Relaxed crystal structures

Mn2Pd7Au3 (Fmmm), relaxed in r2SCAN:
{"group": "Fmmm", "cell": {"a": 5.645, "b": 7.804, "c": 16.964}, "sites": [["Mn", "8i", 0, 0, 0.3332], ["Pd", "4a", 0, 0, 0], ["Pd", "8f", 0.25, 0.25, 0.25], ["Pd", "16j", 0.25, 0.25, 0.0846], ["Au", "4b", 0, 0, 0.5], ["Au", "8i", 0, 0, 0.1666]]}

Mn2Pd3 (Cmmm), relaxed in r2SCAN:
{"group": "Cmmm", "cell": {"a": 20.09, "b": 4.005, "c": 3.689}, "sites": [["Pd", "2a", 0, 0, 0], ["Mn", "4g", 0.1996, 0, 0], ["Mn", "4g", 0.4034, 0, 0], ["Pd", "4h", 0.1029, 0, 0.5], ["Pd", "4h", 0.2995, 0, 0.5], ["Pd", "2c", 0.5, 0, 0.5]]}

MnPd7As2 (I4/mmm), relaxed in r2SCAN:
{"group": "I4/mmm", "cell": {"a": 3.996, "c": 20.027}, "sites": [["Mn", "2a", 0, 0, 0], ["Pd", "2b", 0, 0, 0.5], ["Pd", "4d", 0, 0.5, 0.25], ["Pd", "8g", 0, 0.5, 0.0974], ["As", "4e", 0, 0, 0.3302]]}

Mn2Pd7Sn3 (I4/mmm), relaxed in r2SCAN:
{"group": "I4/mmm", "cell": {"a": 4.411, "c": 20.064}, "sites": [["Mn", "4e", 0, 0, 0.3323], ["Pd", "2a", 0, 0, 0], ["Pd", "4d", 0, 0.5, 0.25], ["Pd", "8g", 0, 0.5, 0.0868], ["Sn", "2b", 0, 0, 0.5], ["Sn", "4e", 0, 0, 0.1657]]}

Mn2Pd7Sn3 (P-3m1), relaxed in r2SCAN:
{"group": "P-3m1", "cell": {"a": 4.507, "c": 11.099}, "sites": [["Pd", "1a", 0, 0, 0], ["Pd", "2d", "1/3", "2/3", 0.0972], ["Sn", "2d", "1/3", "2/3", 0.8436], ["Pd", "2c", 0, 0, 0.2561], ["Mn", "2d", "1/3", "2/3", 0.3376], ["Pd", "2d", "1/3", "2/3", 0.5907], ["Sn", "1b", 0, 0, 0.5]]}

MnPd7Ge2 (I4/mmm), relaxed in r2SCAN:
{"group": "I4/mmm", "cell": {"a": 4.01, "c": 19.664}, "sites": [["Mn", "2a", 0, 0, 0], ["Pd", "2b", 0, 0, 0.5], ["Pd", "4d", 0, 0.5, 0.25], ["Pd", "8g", 0, 0.5, 0.0985], ["Ge", "4e", 0, 0, 0.3283]]}
